Relaxed point defects in LaV3O9 (P21/m)

Each is one defect in a periodic cell, named by the atoms that it adds and removes. Nearby atoms may have rearranged, and its site needn't be the most stable one. Unless it was free, the lattice is the bulk crystal's, which may come from another functional.

W in place of one V atom (La12O108V35W, charge +1), loosely relaxed in r2SCAN:
156
Lattice="6.2634 -9.4881 -7.3531 6.2634 9.4881 -7.3531 8.659 -9.4881 7.2817" pbc="T T T"
O 13.581 -2.389 -12.688
V 10.798 2.368 -12.14
O 10.056 0.87 -11.468
O 13.723 -3.892 -10.628
O 13.725 -0.883 -10.623
O 11.344 -2.376 -9.985
V 12.993 -2.389 -9.966
V 9.416 -5.439 -9.566
V 14.398 -5.438 -9.601
V 9.419 0.693 -9.581
V 9.428 4.06 -9.583
O 10.193 2.372 -9.402
O 12.913 -5.799 -8.991
O 17.869 -5.796 -9.017
O 7.934 1.05 -8.97
O 7.941 3.706 -8.97
O 7.939 -5.815 -8.944
O 15.297 -4.659 -8.444
O 10.317 -4.647 -8.417
O 10.322 -0.086 -8.421
O 8.308 -2.378 -8.275
O 13.313 -2.384 -8.317
La 6.636 -7.22 -7.386
La 11.657 -7.126 -7.38
La 16.619 -7.116 -7.384
La 10.891 -2.327 -7.441
La 6.65 2.384 -7.37
La 11.631 2.351 -7.36
O 14.158 -7.123 -6.478
O 19.126 -7.134 -6.505
O 9.184 2.371 -6.451
O 17.142 -9.404 -6.357
O 9.19 -7.13 -6.424
O 7.169 -4.916 -6.364
O 17.173 -4.833 -6.369
O 7.193 -9.418 -6.313
O 12.163 -9.4 -6.339
O 12.177 -4.868 -6.34
O 7.198 0.1 -6.317
O 12.15 0.066 -6.347
O 7.188 4.635 -6.319
O 9.578 -10.548 -5.76
O 14.551 -10.537 -5.796
O 19.532 -10.54 -5.826
O 9.658 -3.716 -5.802
O 14.56 -3.716 -5.8
O 9.558 -1.067 -5.786
O 14.549 -1.06 -5.8
O 12.291 -11.865 -5.357
O 17.279 -11.866 -5.376
O 12.297 -2.391 -5.379
O 7.317 -2.388 -5.345
V 8.088 -10.203 -5.156
V 13.065 -10.18 -5.183
V 18.051 -10.18 -5.204
W 8.093 -4.08 -5.151
V 13.073 -4.074 -5.192
V 13.062 -0.706 -5.19
V 8.11 -0.628 -5.15
V 8.088 5.413 -5.162
V 9.522 -7.169 -4.786
O 11.164 -7.167 -4.763
O 6.186 -7.121 -4.773
V 14.471 -7.121 -4.827
O 16.12 -7.115 -4.804
V 4.534 2.374 -4.781
O 6.183 2.373 -4.767
V 9.51 2.38 -4.808
O 11.156 2.373 -4.782
O 13.728 -8.621 -4.162
O 13.725 -5.622 -4.16
O 8.776 -8.649 -4.124
O 3.808 -5.616 -4.12
O 8.784 -5.624 -4.107
O 3.802 0.869 -4.116
O 8.769 0.867 -4.141
O 3.789 3.868 -4.103
O 8.77 3.871 -4.135
O 12.421 -13.367 -3.302
O 17.411 -13.368 -3.306
O 12.422 -10.356 -3.297
O 17.427 -10.366 -3.31
O 7.451 -3.895 -3.25
O 12.428 -3.879 -3.304
O 17.434 -3.873 -3.329
O 7.464 -0.879 -3.278
O 12.417 -0.887 -3.302
O 10.032 -11.868 -2.663
O 15.023 -11.85 -2.692
O 10.027 -2.408 -2.67
O 15.037 -2.375 -2.68
V 11.68 -11.864 -2.649
V 16.674 -11.863 -2.649
O 5.079 -2.353 -2.617
V 6.72 -2.354 -2.579
V 11.679 -2.388 -2.635
V 13.089 -14.924 -2.281
V 13.086 -8.795 -2.279
V 13.087 -5.429 -2.274
V 13.078 0.674 -2.284
V 8.127 -8.836 -2.235
V 8.135 -5.477 -2.192
V 3.176 0.676 -2.23
V 8.139 0.685 -2.241
O 8.9 -7.137 -2.052
O 13.856 -7.113 -2.101
O 8.906 2.362 -2.073
O 3.933 2.365 -2.038
O 11.602 -8.438 -1.666
O 11.603 -5.787 -1.658
O 11.598 1.036 -1.667
O 6.647 -8.464 -1.624
O 6.636 -5.803 -1.609
O 1.681 1.017 -1.624
O 6.65 1.032 -1.635
O 13.992 -14.133 -1.136
O 9.026 -9.609 -1.08
O 13.997 -9.565 -1.119
O 9.017 -4.666 -1.053
O 13.997 -4.653 -1.12
O 4.065 -4.645 -1.078
O 4.071 -0.106 -1.073
O 9.032 -0.111 -1.095
O 13.996 -0.09 -1.124
O 12.006 -11.859 -0.997
O 12.001 -2.38 -0.988
O 2.073 -2.378 -0.931
O 7.035 -2.367 -0.939
La 14.461 -11.822 -0.168
La 9.567 -11.88 -0.053
La 14.527 -2.38 -0.096
La 10.362 -7.119 -0.008
La 4.569 -2.383 -0.017
La 9.566 -2.374 -0.036
O 7.884 -7.13 0.879
O 12.865 -7.112 0.853
O 10.887 -9.398 0.993
O 5.895 -4.845 1.013
O 10.877 -4.841 1.005
O 13.304 -13.182 1.531
O 13.285 -10.527 1.524
O 13.268 -3.706 1.534
O 3.309 -3.714 1.579
O 8.284 -3.703 1.557
O 11.036 -11.864 1.959
V 11.813 -13.543 2.139
V 11.797 -10.176 2.142
V 6.798 -4.065 2.167
V 11.786 -4.064 2.156
V 8.196 -7.129 2.528
O 9.846 -7.131 2.558
O 7.45 -8.635 3.185
O 7.457 -5.623 3.188
O 11.172 -10.369 4.029
V 10.423 -11.865 4.7
O 7.59 -7.13 5.245

Ru in place of one V atom (La6O54RuV17, charge -1), relaxed in r2SCAN:
78
Lattice="0 -9.4881 0 -6.2634 0 7.3531 -8.659 0 -7.2817" pbc="T T T"
O -7.856 -4.68 -6.288
O -7.8 -9.156 -6.2
O -7.592 -2.204 -5.463
V -6.878 -0.598 -5.17
Ru -6.823 -3.987 -4.965
V -10.413 -7.083 -4.687
O -8.774 -7.002 -4.622
O -11.12 -8.611 -4.042
O -6.183 -8.553 -4.026
O -6.117 -5.671 -4.019
O -11.203 -5.601 -4.045
O -7.497 -3.888 -3.152
O -7.439 -0.897 -3.242
O -4.89 -2.449 -2.608
V -3.242 -2.43 -2.569
O -9.857 -2.303 -2.529
V -8.211 -2.339 -2.491
V -6.778 -8.848 -2.182
V -11.795 -8.75 -2.159
V -6.787 -5.509 -2.149
V -11.753 -5.38 -2.143
O -11 -7.071 -1.987
O -6.019 -7.158 -1.903
O -8.269 -8.504 -1.568
O -8.295 -5.838 -1.577
O -3.342 -5.849 -1.624
O -3.288 -8.501 -1.527
O -13.266 -8.371 -1.535
O -13.245 -5.704 -1.527
O -5.876 -0.181 -1.051
O -5.917 -4.677 -0.999
O -10.85 -4.579 -1.013
O -10.877 -0.019 -1
O -2.943 -2.434 -0.916
O -12.862 -2.344 -0.874
O -7.879 -2.354 -0.846
La -0.392 -2.502 -0.027
La -5.386 -2.433 0.001
La -9.55 -7.188 0.055
La -4.555 -7.126 0.058
La -14.495 -6.947 0.138
La -10.42 -2.298 0.13
O -11.981 -7.052 0.93
O -2.047 -7.081 0.939
O -7.017 -7.177 0.956
O -4.068 -4.82 1.045
O -8.974 -9.46 1.069
O -4.059 -9.364 1.078
O -8.969 -4.922 1.087
O -1.691 -3.69 1.638
O -1.692 -1.053 1.577
O -11.608 -0.798 1.568
O -6.616 -3.743 1.658
O -6.603 -1.096 1.661
O -11.452 -3.641 1.754
O -3.944 -2.355 2.045
O -8.872 -2.411 2.071
V -8.114 -4.109 2.243
V -3.184 -4.039 2.221
V -3.152 -0.669 2.219
V -8.097 -0.74 2.252
O -9.994 -7.186 2.602
V -6.714 -7.172 2.607
V -11.657 -7.114 2.586
O -5.065 -7.138 2.642
O -7.434 -8.675 3.282
O -7.456 -5.676 3.271
O -8.746 -3.925 4.131
O -3.757 -3.827 4.108
O -8.779 -0.911 4.131
O -3.815 -0.821 4.107
O -6.171 -2.411 4.73
V -4.524 -2.341 4.764
V -8.105 -5.514 5.142
V -8.082 -8.868 5.174
O -7.318 -7.167 5.355
O -7.22 -4.728 6.312
O -7.174 -0.2 6.278

Ru in place of one V atom (La6O54RuV17, charge +3), loosely relaxed in r2SCAN:
78
Lattice="0 -9.4881 0 -6.2634 0 7.3531 -8.659 0 -7.2817" pbc="T T T"
O -7.688 -9.476 -6.247
O -7.802 -4.929 -6.089
O -7.582 -2.427 -5.276
Ru -6.868 -4.079 -4.988
V -6.798 -0.642 -5.032
O -8.691 -7.118 -4.758
V -10.354 -7.096 -4.706
O -6.083 -8.683 -4.069
O -11.09 -8.596 -4.03
O -11.07 -5.598 -4.014
O -6.128 -5.608 -4.031
O -7.48 -3.918 -3.207
O -7.496 -0.879 -3.223
O -4.933 -2.393 -2.592
V -3.282 -2.358 -2.59
O -9.865 -2.342 -2.58
V -8.233 -2.349 -2.522
V -11.745 -8.788 -2.155
V -6.776 -8.839 -2.158
V -6.755 -5.506 -2.106
V -11.803 -5.408 -2.109
O -5.993 -7.149 -2
O -11.014 -7.097 -1.943
O -13.253 -8.49 -1.567
O -8.256 -8.469 -1.561
O -3.366 -8.404 -1.635
O -8.271 -5.762 -1.535
O -3.308 -5.742 -1.541
O -13.26 -5.781 -1.432
O -5.886 -4.658 -0.993
O -10.905 -4.596 -0.971
O -10.848 -0.073 -0.981
O -5.909 -0.147 -1.007
O -7.922 -2.367 -0.892
O -2.934 -2.337 -0.941
O -12.899 -2.379 -0.847
La -0.508 -2.257 -0.175
La -14.619 -7.302 -0.037
La -9.538 -7.145 0.043
La -10.311 -2.301 -0.029
La -4.535 -7.118 0.116
La -5.316 -2.383 0.071
O -7.036 -7.101 0.941
O -2.068 -7.116 0.938
O -12.004 -7.113 1.015
O -9.071 -9.434 1.055
O -4.008 -9.412 1.078
O -9.156 -4.834 1.118
O -3.983 -4.813 1.083
O -6.715 -3.743 1.533
O -1.565 -3.696 1.588
O -6.667 -1.053 1.597
O -1.592 -1.019 1.604
O -11.642 -1.256 1.712
O -11.58 -3.651 1.845
O -8.932 -2.373 2.058
O -3.829 -2.376 2.052
V -8.172 -4.063 2.228
V -3.059 -4.051 2.232
V -8.143 -0.689 2.227
V -3.082 -0.675 2.234
O -10.003 -7.153 2.638
V -11.639 -7.149 2.636
V -6.745 -7.099 2.595
O -5.096 -7.099 2.639
O -7.503 -8.617 3.228
O -7.5 -5.59 3.25
O -8.779 -3.854 4.126
O -3.781 -3.886 4.109
O -8.804 -0.853 4.111
O -3.7 -0.887 4.115
O -6.152 -2.311 4.701
V -4.501 -2.365 4.771
V -8.154 -8.771 5.101
V -8.106 -5.386 5.149
O -7.371 -7.095 5.264
O -7.215 -9.47 6.311
O -7.175 -4.632 6.311

Ru in place of one V atom (La6O54RuV17, atomic moments summing to 0.9 μB), loosely relaxed in r2SCAN:
78
Lattice="0 -9.4881 0 -6.2634 0 7.3531 -8.659 0 -7.2817" pbc="T T T"
O -7.795 -9.219 -6.211
O -7.821 -4.71 -6.235
O -7.611 -2.257 -5.439
V -6.878 -0.627 -5.16
Ru -6.782 -4.001 -4.972
V -10.411 -7.08 -4.695
O -8.768 -7.016 -4.653
O -11.117 -8.603 -4.04
O -6.178 -8.601 -4.046
O -6.126 -5.689 -4.042
O -11.195 -5.602 -4.036
O -7.498 -3.898 -3.185
O -7.441 -0.911 -3.237
O -4.895 -2.445 -2.594
V -3.246 -2.421 -2.567
O -9.856 -2.293 -2.545
V -8.213 -2.348 -2.508
V -6.774 -8.858 -2.177
V -11.789 -8.741 -2.163
V -6.783 -5.525 -2.157
V -11.755 -5.368 -2.126
O -10.999 -7.064 -1.975
O -6.013 -7.17 -1.928
O -8.265 -8.512 -1.572
O -8.292 -5.837 -1.584
O -3.337 -5.836 -1.621
O -3.298 -8.493 -1.545
O -13.264 -8.374 -1.541
O -13.238 -5.704 -1.497
O -5.92 -4.679 -1.021
O -10.859 -4.562 -0.985
O -5.885 -0.186 -1.042
O -10.867 -0.013 -1.001
O -7.894 -2.366 -0.864
O -2.939 -2.422 -0.914
O -12.85 -2.341 -0.858
La -0.424 -2.465 -0.053
La -9.543 -7.196 0.044
La -5.365 -2.438 0.022
La -4.548 -7.126 0.068
La -14.537 -7.004 0.101
La -10.358 -2.24 0.053
O -7.025 -7.17 0.945
O -12.002 -7.095 0.932
O -2.061 -7.086 0.934
O -9 -9.481 1.048
O -4.059 -9.374 1.079
O -9.022 -4.92 1.095
O -4.071 -4.81 1.051
O -6.647 -3.758 1.621
O -1.68 -3.697 1.63
O -1.685 -1.049 1.582
O -11.631 -0.885 1.565
O -6.619 -1.104 1.651
O -11.452 -3.564 1.903
O -8.889 -2.413 2.054
O -3.933 -2.358 2.055
V -8.134 -4.112 2.234
V -3.172 -4.042 2.225
V -8.109 -0.741 2.243
V -3.148 -0.669 2.223
V -11.672 -7.154 2.579
O -10.019 -7.198 2.601
V -6.725 -7.165 2.597
O -5.076 -7.137 2.637
O -7.457 -8.671 3.261
O -7.473 -5.668 3.261
O -8.746 -3.911 4.128
O -3.743 -3.824 4.12
O -8.784 -0.91 4.122
O -3.801 -0.82 4.115
O -6.16 -2.405 4.743
V -4.512 -2.338 4.778
V -8.103 -5.495 5.141
V -8.093 -8.859 5.157
O -7.326 -7.16 5.331
O -7.206 -4.731 6.321
O -7.18 -0.175 6.273

Ru in place of one V atom (La6O54RuV17, charge +2, atomic moments summing to 0.9 μB), relaxed in r2SCAN:
78
Lattice="0 -9.4881 0 -6.2634 0 7.3531 -8.659 0 -7.2817" pbc="T T T"
O -7.723 -9.442 -6.261
O -7.731 -4.892 -6.12
O -7.596 -2.423 -5.353
V -6.845 -0.669 -5.07
Ru -6.799 -4.058 -4.971
V -10.376 -7.083 -4.707
O -8.719 -7.106 -4.742
O -6.136 -8.694 -4.076
O -6.124 -5.666 -4.052
O -11.114 -8.579 -4.031
O -11.096 -5.588 -4.012
O -7.475 -3.931 -3.212
O -7.495 -0.918 -3.234
O -4.921 -2.427 -2.598
V -3.271 -2.37 -2.58
O -9.864 -2.343 -2.572
V -8.231 -2.371 -2.52
V -6.777 -8.871 -2.166
V -11.754 -8.764 -2.156
V -6.758 -5.545 -2.13
V -11.789 -5.388 -2.105
O -5.997 -7.183 -1.98
O -11.005 -7.083 -1.943
O -13.259 -8.453 -1.57
O -8.26 -8.505 -1.571
O -3.356 -8.413 -1.622
O -8.277 -5.804 -1.566
O -3.306 -5.756 -1.568
O -13.247 -5.768 -1.437
O -5.892 -4.697 -1.012
O -10.897 -4.569 -0.968
O -5.912 -0.202 -1.032
O -10.854 -0.047 -0.978
O -7.913 -2.387 -0.889
O -2.936 -2.354 -0.928
O -12.88 -2.365 -0.84
La -0.506 -2.293 -0.143
La -14.615 -7.247 -0.02
La -9.528 -7.177 0.04
La -10.303 -2.265 -0.021
La -4.531 -7.079 0.1
La -5.325 -2.431 0.071
O -7.033 -7.117 0.935
O -2.075 -7.097 0.931
O -9.05 -9.465 1.041
O -12.013 -7.148 0.976
O -4.036 -9.381 1.082
O -9.154 -4.864 1.125
O -4.017 -4.777 1.077
O -6.712 -3.764 1.543
O -1.6 -3.679 1.606
O -6.65 -1.087 1.625
O -1.63 -1.008 1.6
O -11.654 -1.192 1.681
O -11.516 -3.59 1.922
O -8.927 -2.386 2.051
O -3.865 -2.356 2.063
V -8.174 -4.083 2.223
V -3.086 -4.035 2.24
V -8.129 -0.708 2.228
V -3.116 -0.66 2.231
V -11.66 -7.193 2.602
O -10.022 -7.203 2.621
V -6.743 -7.112 2.591
O -5.095 -7.089 2.639
O -7.489 -8.63 3.229
O -7.512 -5.616 3.247
O -8.753 -3.852 4.128
O -3.78 -3.866 4.123
O -8.804 -0.864 4.112
O -3.715 -0.866 4.125
O -6.155 -2.311 4.726
V -4.503 -2.35 4.783
V -8.147 -8.782 5.109
V -8.096 -5.398 5.149
O -7.359 -7.108 5.272
O -7.156 -4.659 6.31
O -7.211 -0.003 6.307

Ru in place of one V atom (La6O54RuV17, charge -3), loosely relaxed in r2SCAN:
78
Lattice="0 -9.4881 0 -6.2634 0 7.3531 -8.659 0 -7.2817" pbc="T T T"
O -7.827 -4.995 -6.373
O -7.747 -9.473 -6.295
O -7.513 -2.386 -5.365
V -6.84 -0.816 -5.118
O -8.775 -7.153 -4.711
V -10.422 -7.104 -4.746
O -11.176 -8.595 -4.067
O -6.243 -8.505 -4.043
O -11.138 -5.607 -4.044
O -6.269 -5.754 -3.838
O -7.388 -0.928 -3.243
O -7.549 -3.872 -2.942
V -8.181 -2.353 -2.45
O -4.871 -2.422 -2.533
V -3.221 -2.379 -2.52
O -9.847 -2.324 -2.473
V -11.785 -8.761 -2.206
V -6.784 -8.778 -2.221
V -11.798 -5.407 -2.147
O -11.034 -7.091 -1.977
V -6.916 -5.401 -2.031
O -6.116 -7.107 -1.833
O -13.33 -8.454 -1.718
O -8.322 -8.533 -1.652
O -3.356 -8.411 -1.623
O -13.299 -5.786 -1.577
O -3.352 -5.753 -1.598
O -8.404 -5.863 -1.484
O -5.87 -0.127 -1.087
O -10.939 -4.592 -0.981
O -10.895 -0.023 -0.993
O -2.904 -2.358 -0.87
O -5.979 -4.687 -0.836
O -12.797 -2.356 -0.838
O -7.867 -2.25 -0.781
La -9.591 -7.262 0.028
La -4.61 -7.092 0.025
La -5.398 -2.348 0.01
La -14.496 -7.27 0.055
La -0.315 -2.336 0.064
La -10.312 -2.233 0.053
O -12.058 -7.393 0.77
O -2.086 -7.117 0.887
O -4.061 -9.379 1.036
O -7.056 -7.16 0.951
O -8.864 -4.854 1.045
O -8.983 -9.434 1.077
O -4.017 -4.871 1.062
O -1.644 -3.684 1.615
O -1.655 -1.025 1.618
O -11.245 -3.702 1.725
O -6.539 -3.662 1.735
O -11.524 -0.994 1.725
O -6.568 -1.015 1.715
Ru -12.658 -4.678 1.966
O -8.818 -2.369 2.042
O -3.909 -2.37 1.982
V -8.062 -4.061 2.247
V -3.135 -4.052 2.21
V -3.162 -0.694 2.194
V -8.09 -0.707 2.271
V -11.764 -7.073 2.431
O -10.103 -7.011 2.475
V -6.726 -7.118 2.598
O -5.073 -7.109 2.612
O -7.476 -8.593 3.295
O -7.456 -5.631 3.285
O -8.754 -3.854 4.12
O -3.795 -3.854 4.086
O -8.766 -0.875 4.141
O -3.735 -0.902 4.08
V -4.488 -2.361 4.796
O -6.139 -2.327 4.794
V -8.117 -8.774 5.157
V -8.112 -5.409 5.163
O -7.352 -7.094 5.374
O -7.241 -4.556 6.278
O -7.22 -0.066 6.325

Ru in place of one V atom (La6O54RuV17, charge -2, atomic moments summing to 0.9 μB), loosely relaxed in r2SCAN:
78
Lattice="0 -9.4881 0 -6.2634 0 7.3531 -8.659 0 -7.2817" pbc="T T T"
O -7.829 -4.991 -6.379
O -7.756 -9.477 -6.293
O -7.506 -2.385 -5.354
V -6.836 -0.81 -5.116
O -8.783 -7.158 -4.7
V -10.424 -7.105 -4.741
O -11.185 -8.603 -4.081
O -11.135 -5.594 -4.06
O -6.249 -8.511 -4.042
O -6.258 -5.765 -3.834
O -7.391 -0.935 -3.234
O -7.54 -3.879 -2.94
O -4.858 -2.423 -2.553
V -3.212 -2.38 -2.532
O -9.852 -2.341 -2.457
V -8.184 -2.364 -2.446
V -11.788 -8.778 -2.209
V -6.796 -8.791 -2.217
V -11.804 -5.418 -2.171
O -11.033 -7.112 -2.028
V -6.915 -5.408 -2.033
O -6.122 -7.117 -1.834
O -13.321 -8.469 -1.701
O -8.329 -8.541 -1.637
O -3.341 -8.416 -1.607
O -13.295 -5.809 -1.598
O -3.329 -5.758 -1.581
O -8.404 -5.868 -1.482
O -5.87 -0.127 -1.083
O -10.952 -4.641 -0.988
O -10.909 -0.028 -1.002
O -12.793 -2.365 -0.851
O -2.902 -2.363 -0.887
O -5.971 -4.702 -0.836
O -7.864 -2.262 -0.777
La -9.601 -7.253 0.024
La -4.623 -7.085 0.012
La -5.403 -2.359 -0.018
La -14.486 -7.252 0.081
La -10.306 -2.251 0.073
La -0.283 -2.34 0.082
O -12.05 -7.395 0.771
O -2.081 -7.116 0.897
O -4.057 -9.38 1.034
O -7.058 -7.158 0.966
O -8.847 -4.845 1.043
O -8.974 -9.447 1.067
O -4.015 -4.854 1.056
O -1.656 -3.674 1.604
O -1.671 -1.028 1.602
O -11.239 -3.699 1.705
O -6.54 -3.661 1.73
O -11.527 -0.982 1.709
O -6.57 -1.018 1.701
Ru -12.654 -4.682 1.977
O -3.922 -2.366 1.997
O -8.817 -2.366 2.076
V -8.055 -4.062 2.249
V -3.138 -4.046 2.204
V -3.167 -0.69 2.188
V -8.084 -0.703 2.265
V -11.752 -7.085 2.436
O -10.091 -7.025 2.476
V -6.728 -7.122 2.604
O -5.077 -7.112 2.611
O -7.473 -8.607 3.288
O -7.446 -5.626 3.281
O -8.741 -3.868 4.126
O -3.797 -3.863 4.085
O -8.753 -0.868 4.144
O -3.734 -0.9 4.08
V -4.485 -2.364 4.792
O -6.132 -2.325 4.789
V -8.11 -8.782 5.166
V -8.097 -5.416 5.165
O -7.335 -7.108 5.354
O -7.222 -4.576 6.276
O -7.22 -0.073 6.331

Ti in place of one V atom (La6O54TiV17, charge +1), loosely relaxed in r2SCAN:
78
Lattice="0 -9.4881 0 -6.2634 0 7.3531 -8.659 0 -7.2817" pbc="T T T"
O -7.623 -9.293 -6.185
O -7.624 -4.935 -6.187
O -7.481 -2.371 -5.327
V -6.731 -4.088 -5.069
V -6.731 -0.654 -5.068
V -10.504 -7.116 -4.706
O -8.863 -7.116 -4.723
O -11.216 -8.613 -4.021
O -11.219 -5.62 -4.021
O -6.016 -8.644 -3.891
O -6.018 -5.588 -3.892
Ti -4.933 -7.115 -3.624
O -7.478 -3.852 -3.23
O -7.477 -0.893 -3.229
O -9.897 -2.371 -2.583
V -8.25 -2.372 -2.557
O -4.892 -2.372 -2.603
V -3.245 -2.372 -2.595
V -6.86 -8.88 -2.179
V -6.86 -5.351 -2.18
V -11.887 -8.803 -2.131
O -3.601 -5.901 -2.052
V -11.888 -5.43 -2.131
O -3.599 -8.334 -2.049
O -11.13 -7.116 -1.929
O -6.076 -7.116 -1.932
O -8.38 -8.474 -1.691
O -8.38 -5.757 -1.69
O -13.371 -8.458 -1.48
O -13.373 -5.775 -1.484
O -1.251 -4.743 -1.009
O -10.959 -4.641 -1.012
O -5.984 -4.633 -0.968
O -10.957 -0.104 -1.012
O -5.984 -0.109 -0.965
O -1.249 -0.004 -1.009
O -12.886 -2.374 -0.852
O -7.93 -2.374 -0.911
O -2.913 -2.372 -0.948
La -9.444 -7.116 -0.065
La -4.586 -7.117 0.044
La -10.361 -2.373 0.004
La -5.365 -2.372 -0.014
La -0.414 -2.373 0.028
La -14.719 -7.115 0.069
O -6.975 -7.115 0.915
O -2.173 -7.116 0.909
O -8.912 -9.396 0.994
O -3.992 -9.393 1.004
O -8.913 -4.836 0.994
O -3.992 -4.839 1.003
O -6.555 -3.696 1.647
O -6.555 -1.049 1.647
O -11.51 -3.737 1.677
O -1.637 -3.714 1.655
O -11.51 -1.007 1.676
O -1.637 -1.031 1.654
O -10.935 -7.118 1.814
O -8.835 -2.372 1.962
O -3.895 -2.372 2.003
V -3.153 -4.058 2.212
V -8.072 -4.043 2.178
V -8.072 -0.701 2.178
V -3.152 -0.687 2.212
O -9.672 -7.116 2.617
V -6.703 -7.116 2.577
O -5.057 -7.117 2.622
O -7.41 -8.632 3.263
O -7.412 -5.601 3.262
O -8.773 -3.855 4.049
O -8.774 -0.889 4.049
O -3.876 -3.875 4.093
O -3.877 -0.869 4.094
O -6.243 -2.372 4.846
V -4.585 -2.372 4.792
V -8.246 -8.788 5.037
V -8.248 -5.445 5.036
O -7.503 -7.116 5.305

Ti in place of one V atom (La6O54TiV17, charge +3, atomic moments summing to 1.7 μB), loosely relaxed in r2SCAN:
78
Lattice="0 -9.4881 0 -6.2634 0 7.3531 -8.659 0 -7.2817" pbc="T T T"
O -7.594 -0.176 -6.335
O -9.922 -3.938 -5.401
O -7.695 -2.625 -5.179
O -8.733 -6.453 -4.982
V -6.853 -0.881 -5.008
V -10.37 -6.997 -4.813
Ti -8.122 -4.355 -4.759
V -5.686 -7.057 -4.655
O -6.384 -8.672 -4.139
O -11.268 -5.698 -4.059
O -6.508 -5.476 -4.097
O -10.824 -8.55 -4.038
O -7.398 -1.007 -3.137
O -8.065 -4.027 -2.944
O -4.85 -2.388 -2.495
V -3.203 -2.365 -2.519
V -8.31 -2.327 -2.366
O -9.937 -2.093 -2.348
V -6.797 -8.855 -2.179
V -11.658 -8.734 -2.171
O -6.028 -7.139 -2.139
V -6.874 -5.502 -2.122
V -11.785 -5.41 -2.139
O -10.969 -7.046 -1.908
O -13.227 -8.428 -1.778
O -3.343 -8.396 -1.676
O -8.272 -8.509 -1.553
O -13.255 -5.762 -1.489
O -3.249 -5.734 -1.468
O -8.254 -5.958 -1.343
O -5.904 -4.667 -1.071
O -10.902 -4.527 -1.036
O -5.852 -0.052 -0.987
O -10.932 -9.446 -0.853
O -12.801 -2.297 -0.927
O -2.843 -2.345 -0.875
O -7.911 -2.341 -0.749
La -0.377 -2.192 -0.195
La -14.531 -7.433 -0.086
La -4.616 -7.164 -0.008
La -5.325 -2.379 0.034
La -10.288 -2.187 0.142
La -9.59 -7.209 0.207
O -13.292 -4.645 0.704
O -2.121 -7.172 0.878
O -12.112 -4.344 0.945
O -12.202 -7.123 1.037
O -7.062 -7.11 0.966
O -9.039 -9.478 1.12
O -3.876 -9.372 1.091
O -3.878 -4.756 1.097
O -9.165 -4.813 1.199
O -6.66 -3.764 1.539
O -1.449 -1.018 1.593
O -6.577 -1.049 1.675
O -11.605 -1.371 1.935
O -3.644 -2.36 2.002
O -8.85 -2.377 2.142
V -2.921 -0.61 2.221
V -8.112 -4.09 2.265
V -3.013 -4.005 2.251
V -8.067 -0.711 2.288
V -6.695 -7.089 2.602
O -5.044 -7.108 2.551
O -10.309 -7.04 2.751
O -7.49 -8.583 3.246
O -7.442 -5.6 3.29
O -3.742 -3.861 4.044
O -3.577 -0.814 4.049
O -8.694 -3.855 4.186
O -8.695 -0.871 4.171
O -6.047 -2.219 4.648
V -4.403 -2.288 4.701
V -8.117 -8.74 5.101
V -8.056 -5.358 5.224
O -7.321 -7.086 5.302
O -7.172 -9.453 6.321
O -7.114 -4.603 6.38

Ti in place of one V atom (La6O54TiV17, atomic moments summing to 0.8 μB), loosely relaxed in r2SCAN:
78
Lattice="0 -9.4881 0 -6.2634 0 7.3531 -8.659 0 -7.2817" pbc="T T T"
O -7.761 -4.836 -6.382
O -7.716 -9.327 -6.224
O -7.631 -2.333 -5.292
Ti -6.833 -4.076 -5.095
V -6.849 -0.688 -5.091
V -10.414 -7.082 -4.7
O -8.763 -7.036 -4.686
O -11.111 -8.6 -4.032
O -6.173 -8.606 -4.044
O -11.175 -5.602 -4.019
O -6.104 -5.626 -4.032
O -7.503 -3.893 -3.164
O -7.429 -0.885 -3.197
O -4.885 -2.414 -2.602
V -3.235 -2.406 -2.563
V -8.188 -2.374 -2.523
O -9.839 -2.323 -2.536
V -6.785 -8.816 -2.159
V -11.799 -8.743 -2.165
V -6.81 -5.447 -2.161
V -11.766 -5.37 -2.11
O -11.021 -7.057 -1.96
O -6.037 -7.134 -1.955
O -8.283 -8.481 -1.557
O -3.301 -8.487 -1.556
O -13.287 -8.371 -1.576
O -8.296 -5.825 -1.559
O -3.349 -5.831 -1.609
O -13.245 -5.688 -1.448
O -5.92 -4.663 -1
O -10.861 -4.576 -0.961
O -5.881 -0.115 -1.008
O -10.905 -0.001 -0.979
O -7.856 -2.36 -0.875
O -2.93 -2.403 -0.911
O -12.872 -2.311 -0.867
La -4.584 -7.138 0.043
La -5.369 -2.399 0.013
La -0.407 -2.416 -0.023
La -10.304 -2.223 0.012
La -9.544 -7.17 0.068
La -14.547 -7.11 0.093
O -2.076 -7.101 0.934
O -7.03 -7.159 0.96
O -11.998 -7.112 0.982
O -9.02 -9.464 1.069
O -4.046 -9.385 1.079
O -8.96 -4.917 1.093
O -4.049 -4.832 1.072
O -11.557 -3.748 1.414
O -6.614 -3.719 1.648
O -1.655 -3.717 1.627
O -6.622 -1.074 1.647
O -1.664 -1.041 1.597
O -11.604 -1.034 1.681
O -8.883 -2.407 2.059
O -3.913 -2.364 2.057
V -8.103 -4.097 2.242
V -3.153 -4.047 2.228
V -8.112 -0.728 2.248
V -3.138 -0.674 2.227
O -10.019 -7.168 2.64
V -11.671 -7.13 2.63
V -6.717 -7.15 2.61
O -5.068 -7.139 2.638
O -7.459 -8.653 3.269
O -7.448 -5.646 3.274
O -8.771 -3.909 4.121
O -3.754 -3.84 4.129
O -8.76 -0.902 4.131
O -3.796 -0.822 4.11
O -6.172 -2.389 4.739
V -4.525 -2.338 4.77
V -8.122 -5.472 5.145
V -8.087 -8.839 5.164
O -7.331 -7.144 5.339
O -7.245 -4.667 6.298
O -7.17 -0.134 6.301
